Relaxed structures: P-3m1 Nd2O3(0001) on I41/amd ZrSiO4(100)

6 cells of Nd2O3(0001) on 2 of ZrSiO4(100), with [1-100] along [010]; the film is strained by +4.0% and −0.7% in the plane and −2.2% along its normal. The learned potential PET-MAD placed the film on the substrate, for up to three pairs of terminations. DFT then relaxed up to 6 Å on each side of the interface, with the rest of the substrate held and the rest of the film rigid, and the same atoms of each slab alone.

The interface (48 Nd, 168 O, 24 Si and 24 Zr atoms), relaxed in r2SCAN+rVV10:
264
Lattice="0 6.6055 0 -11.9793 0 0 0 0 56" pbc="T T F"
O -7.23 3.301 6.73
O -1.24 3.301 6.73
O -6.248 6.604 6.729
O -0.259 6.604 6.729
O -8.592 1.187 7.774
O -2.603 1.187 7.774
O -10.872 2.111 7.773
O -4.883 2.111 7.773
Si -6.021 3.301 7.788
Si -0.032 3.301 7.788
O -10.873 4.492 7.772
O -4.884 4.492 7.772
O -8.594 5.413 7.772
O -2.605 5.413 7.772
Si -7.455 6.603 7.788
Si -1.465 6.603 7.788
Zr -8.914 3.301 7.949
Zr -2.924 3.301 7.949
Zr -10.554 6.603 7.948
Zr -4.564 6.603 7.948
O -6.999 3.302 9.136
O -1.009 3.302 9.136
O -6.476 6.604 9.136
O -0.487 6.604 9.136
O -9.387 3.302 9.986
O -3.398 3.302 9.986
O -10.081 6.604 9.986
O -4.091 6.604 9.986
Zr -6.009 0 11.199
Zr -0.019 0 11.199
O -7.924 1.22 11.206
O -1.935 1.22 11.206
O -11.543 2.082 11.207
O -5.554 2.082 11.207
Si -10.474 3.302 11.203
Zr -7.467 3.303 11.199
Si -4.484 3.302 11.203
Zr -1.478 3.303 11.199
O -11.543 4.522 11.207
O -5.553 4.522 11.207
O -7.923 5.385 11.207
O -1.933 5.385 11.207
Si -8.993 6.604 11.202
Si -3.003 6.604 11.202
O -10.058 0 12.421
O -4.068 0 12.421
O -9.409 3.303 12.421
O -3.419 3.303 12.421
O -6.414 0 13.288
O -0.424 0 13.288
O -7.063 3.303 13.288
O -1.073 3.303 13.288
Zr -10.482 0 14.506
Si -7.487 0 14.506
Zr -4.492 0 14.506
Si -1.497 0 14.506
O -8.56 1.218 14.506
O -2.571 1.218 14.506
O -10.906 2.085 14.506
O -4.917 2.085 14.506
Zr -8.985 3.303 14.506
Si -5.99 3.303 14.506
Zr -2.995 3.303 14.506
Si 0 3.303 14.506
O -10.906 4.521 14.506
O -4.917 4.521 14.506
O -8.56 5.387 14.506
O -2.571 5.387 14.506
O -6.414 0 15.724
O -0.424 0 15.724
O -7.063 3.303 15.724
O -1.073 3.303 15.724
O -10.058 0 16.59
O -4.068 0 16.59
O -9.409 3.303 16.59
O -3.419 3.303 16.59
Si -8.985 0 17.809
Zr -5.99 0 17.809
Si -2.995 0 17.809
Zr 0 0 17.809
O -7.911 1.218 17.809
O -1.922 1.218 17.809
O -11.555 2.085 17.809
O -5.565 2.085 17.809
Si -10.482 3.303 17.809
Zr -7.487 3.303 17.809
Si -4.492 3.303 17.809
Zr -1.497 3.303 17.809
O -11.555 4.521 17.809
O -5.565 4.521 17.809
O -7.911 5.387 17.809
O -1.922 5.387 17.809
O -10.058 0 19.027
O -4.068 0 19.027
O -9.409 3.303 19.027
O -3.419 3.303 19.027
O -6.414 0 19.893
O -0.424 0 19.893
O -7.063 3.303 19.893
O -1.073 3.303 19.893
Si -7.486 0.003 21.117
Zr -4.497 0.005 21.112
Si -1.499 0 21.107
O -8.569 1.213 21.11
O -2.566 1.224 21.108
O -10.909 2.082 21.113
O -4.902 2.093 21.104
Si -11.974 3.305 21.104
Zr -8.973 3.301 21.102
Si -5.98 3.304 21.102
Zr -2.992 3.307 21.121
O -10.901 4.521 21.102
O -4.91 4.522 21.116
O -8.56 5.39 21.122
O -2.575 5.39 21.105
Zr -10.481 6.604 21.129
O -6.426 0.019 22.34
O -7.049 3.291 22.311
O -1.062 3.315 22.327
O -0.443 6.597 22.335
O -4.063 0.031 23.177
O -9.396 3.293 23.171
O -3.379 3.312 23.253
O -10.058 6.593 23.258
O -5.543 4.549 24.344
Zr -6.001 0.011 24.448
Si -3.02 0.012 24.398
O -7.966 1.254 24.444
O -11.572 2.061 24.364
O -5.498 2.056 24.363
Si -10.484 3.266 24.355
Zr -7.455 3.322 24.393
Si -4.485 3.323 24.441
Zr -1.466 3.302 24.409
O -11.511 4.527 24.353
O -1.986 5.36 24.419
Zr -0.011 6.591 24.435
O -1.956 1.239 24.476
O -7.903 5.388 24.456
Si -8.991 6.595 24.475
O -9.563 3.267 25.674
O -4.027 6.523 25.671
O -3.591 3.297 25.806
O -9.899 6.604 25.823
O -6.856 3.192 26.295
O -0.531 6.407 26.348
O -0.877 3.542 26.402
O -6.548 0.274 26.451
Nd -8.463 1.767 27.279
Nd -2.538 5.055 27.276
Nd -4.81 1.555 27.412
Nd -10.881 4.748 27.36
Nd -0.93 1.634 27.714
Nd -6.943 4.995 27.788
O -2.854 0.57 28.182
O -8.888 3.855 28.24
O -8.507 0.011 28.848
O -6.25 2.638 28.925
O -11.267 2.68 28.895
O -2.678 3.357 28.851
O -0.267 5.867 28.955
O -5.199 5.995 28.974
Nd -10.766 0.671 30.485
Nd -6.758 0.706 30.507
Nd -4.753 3.995 30.477
Nd -0.785 4.004 30.497
Nd -2.835 0.662 30.559
Nd -8.812 3.976 30.57
O -0.83 1.685 31.075
O -8.791 1.772 31.137
O -6.819 5 31.089
O -4.729 1.743 31.162
O -10.727 5.04 31.169
O -2.78 5.084 31.156
O -10.772 0.707 32.92
O -6.779 0.707 32.92
O -2.786 0.707 32.92
O -8.775 4.01 32.92
O -4.782 4.01 32.92
O -0.789 4.01 32.92
Nd -8.775 1.756 33.528
Nd -4.781 1.756 33.528
Nd -0.788 1.756 33.528
Nd -10.771 5.059 33.528
Nd -6.778 5.059 33.528
Nd -2.785 5.059 33.528
O -10.772 2.892 34.967
O -6.779 2.892 34.967
O -2.786 2.892 34.967
O -8.776 6.195 34.967
O -4.783 6.195 34.967
O -0.789 6.195 34.967
Nd -10.771 0.725 36.41
Nd -6.778 0.725 36.41
Nd -2.785 0.725 36.41
Nd -8.774 4.028 36.41
Nd -4.781 4.028 36.41
Nd -0.788 4.028 36.41
O -8.775 1.774 37.016
O -4.782 1.774 37.016
O -0.789 1.774 37.016
O -10.771 5.077 37.016
O -6.778 5.077 37.016
O -2.785 5.077 37.016
O -10.772 0.707 38.774
O -6.779 0.707 38.774
O -2.786 0.707 38.774
O -8.775 4.01 38.774
O -4.782 4.01 38.774
O -0.789 4.01 38.774
Nd -8.775 1.756 39.381
Nd -4.781 1.756 39.381
Nd -0.788 1.756 39.381
Nd -10.771 5.059 39.381
Nd -6.778 5.059 39.381
Nd -2.785 5.059 39.381
O -10.772 2.892 40.821
O -6.779 2.892 40.821
O -2.786 2.892 40.821
O -8.776 6.195 40.821
O -4.783 6.195 40.821
O -0.789 6.195 40.821
Nd -10.771 0.725 42.263
Nd -6.778 0.725 42.263
Nd -2.785 0.725 42.263
Nd -8.774 4.028 42.263
Nd -4.781 4.028 42.263
Nd -0.788 4.028 42.263
O -8.775 1.774 42.87
O -4.782 1.774 42.87
O -0.789 1.774 42.87
O -10.771 5.077 42.87
O -6.778 5.077 42.87
O -2.785 5.077 42.87
O -10.77 0.739 44.687
O -6.777 0.739 44.687
O -2.784 0.739 44.687
O -8.773 4.041 44.687
O -4.78 4.041 44.687
O -0.787 4.041 44.687
Nd -8.775 1.784 45.354
Nd -4.782 1.784 45.354
Nd -0.788 1.784 45.354
Nd -10.771 5.087 45.354
Nd -6.778 5.087 45.354
Nd -2.785 5.087 45.354
O -10.766 2.959 46.861
O -6.773 2.959 46.861
O -2.779 2.959 46.861
O -8.769 6.262 46.861
O -4.776 6.262 46.861
O -0.783 6.262 46.861
Nd -10.771 0.868 48.415
Nd -6.778 0.868 48.415
Nd -2.785 0.868 48.415
Nd -8.775 4.17 48.415
Nd -4.782 4.17 48.415
Nd -0.788 4.17 48.415
O -8.774 1.916 49.048
O -4.781 1.916 49.048
O -0.788 1.916 49.048
O -10.771 5.218 49.048
O -6.777 5.218 49.048
O -2.784 5.218 49.048

The strained slab of P-3m1 Nd2O3(0001) alone (48 Nd and 72 O atoms), relaxed in r2SCAN+rVV10:
120
Lattice="0 6.6055 0 -11.9793 0 0 0 0 35.84" pbc="T T F"
O -10.739 0.569 7.036
O -6.746 0.569 7.041
O -2.753 0.569 7.043
O -8.742 3.873 7.049
O -4.747 3.871 7.035
O -0.756 3.872 7.034
Nd -8.744 1.613 7.637
Nd -4.75 1.615 7.637
Nd -0.755 1.617 7.637
Nd -10.743 4.919 7.637
Nd -6.74 4.916 7.637
Nd -2.752 4.917 7.635
O -10.745 2.837 9.124
O -6.737 2.84 9.126
O -2.749 2.841 9.125
O -8.746 6.15 9.13
O -4.751 6.138 9.123
O -0.752 6.139 9.123
Nd -10.738 0.704 10.572
Nd -6.747 0.706 10.572
Nd -2.752 0.704 10.572
Nd -8.743 4.01 10.572
Nd -4.75 4.007 10.572
Nd -0.757 4.006 10.572
O -8.742 1.759 11.187
O -4.748 1.755 11.186
O -0.757 1.755 11.187
O -10.739 5.058 11.187
O -6.747 5.059 11.187
O -2.753 5.059 11.187
O -10.739 0.729 12.948
O -6.746 0.729 12.948
O -2.753 0.729 12.948
O -8.743 4.031 12.948
O -4.75 4.031 12.948
O -0.757 4.031 12.948
Nd -8.742 1.777 13.556
Nd -4.749 1.777 13.556
Nd -0.756 1.777 13.556
Nd -10.739 5.08 13.556
Nd -6.746 5.08 13.556
Nd -2.753 5.08 13.556
O -10.74 2.914 14.995
O -6.747 2.914 14.995
O -2.754 2.914 14.995
O -8.743 6.216 14.995
O -4.75 6.216 14.995
O -0.757 6.216 14.995
Nd -10.739 0.747 16.437
Nd -6.745 0.747 16.437
Nd -2.752 0.747 16.437
Nd -8.742 4.05 16.437
Nd -4.749 4.05 16.437
Nd -0.756 4.05 16.437
O -8.743 1.796 17.044
O -4.749 1.796 17.044
O -0.756 1.796 17.044
O -10.739 5.099 17.044
O -6.746 5.099 17.044
O -2.753 5.099 17.044
O -10.739 0.729 18.801
O -6.746 0.729 18.801
O -2.753 0.729 18.801
O -8.743 4.031 18.801
O -4.75 4.031 18.801
O -0.757 4.031 18.801
Nd -8.742 1.777 19.409
Nd -4.749 1.777 19.409
Nd -0.756 1.777 19.409
Nd -10.739 5.08 19.409
Nd -6.746 5.08 19.409
Nd -2.753 5.08 19.409
O -10.74 2.914 20.848
O -6.747 2.914 20.848
O -2.754 2.914 20.848
O -8.743 6.216 20.848
O -4.75 6.216 20.848
O -0.757 6.216 20.848
Nd -10.739 0.747 22.291
Nd -6.745 0.747 22.291
Nd -2.752 0.747 22.291
Nd -8.742 4.05 22.291
Nd -4.749 4.05 22.291
Nd -0.756 4.05 22.291
O -8.743 1.796 22.897
O -4.749 1.796 22.897
O -0.756 1.796 22.897
O -10.739 5.099 22.897
O -6.746 5.099 22.897
O -2.753 5.099 22.897
O -10.738 0.76 24.715
O -6.744 0.76 24.715
O -2.751 0.76 24.715
O -8.741 4.063 24.715
O -4.748 4.063 24.715
O -0.755 4.063 24.715
Nd -8.742 1.805 25.382
Nd -4.749 1.805 25.382
Nd -0.756 1.805 25.382
Nd -10.739 5.108 25.382
Nd -6.746 5.108 25.382
Nd -2.753 5.108 25.382
O -10.733 2.981 26.889
O -6.74 2.981 26.889
O -2.747 2.981 26.889
O -8.737 6.283 26.889
O -4.744 6.283 26.889
O -0.751 6.283 26.889
Nd -10.739 0.889 28.443
Nd -6.746 0.889 28.443
Nd -2.753 0.889 28.443
Nd -8.742 4.192 28.443
Nd -4.749 4.192 28.443
Nd -0.756 4.192 28.443
O -8.742 1.937 29.076
O -4.749 1.937 29.076
O -0.755 1.937 29.076
O -10.738 5.24 29.076
O -6.745 5.24 29.076
O -2.752 5.24 29.076
